Relaxed structures: F-43m AlSb(110) on F-43m InP(110)

1 cell of AlSb(110) on 1 of InP(110), with [1-10] along [1-10]; the film is strained by −4.5% and −4.5% in the plane and +3.4% along its normal. The learned potential PET-MAD placed the film on the substrate, for up to three pairs of terminations. DFT then relaxed up to 6 Å on each side of the interface, with the rest of the substrate held and the rest of the film rigid, and the same atoms of each slab alone.

The strained slab of F-43m AlSb(110) alone (11 Al and 11 Sb atoms), relaxed in r2SCAN+rVV10:
22
Lattice="4.162 0 0 0 5.886 0 0 0 38.4" pbc="T T F"
Sb 4.151 1.395 7.627
Al 2.07 2.665 8.51
Al 4.156 0.292 10.066
Sb 2.075 4.595 10.268
Sb 4.156 1.615 12.407
Al 2.076 3.176 12.487
Al 4.156 0.265 14.694
Sb 2.072 4.594 14.694
Sb 4.154 1.651 16.947
Al 2.075 3.208 16.947
Al 4.156 0.265 19.2
Sb 2.072 4.594 19.2
Sb 4.154 1.651 21.453
Al 2.075 3.208 21.453
Al 4.156 0.265 23.706
Sb 2.072 4.594 23.706
Al 2.075 3.178 25.913
Sb 4.156 1.616 25.993
Sb 2.075 4.596 28.132
Al 4.157 0.293 28.335
Al 2.07 2.667 29.89
Sb 4.151 1.396 30.773
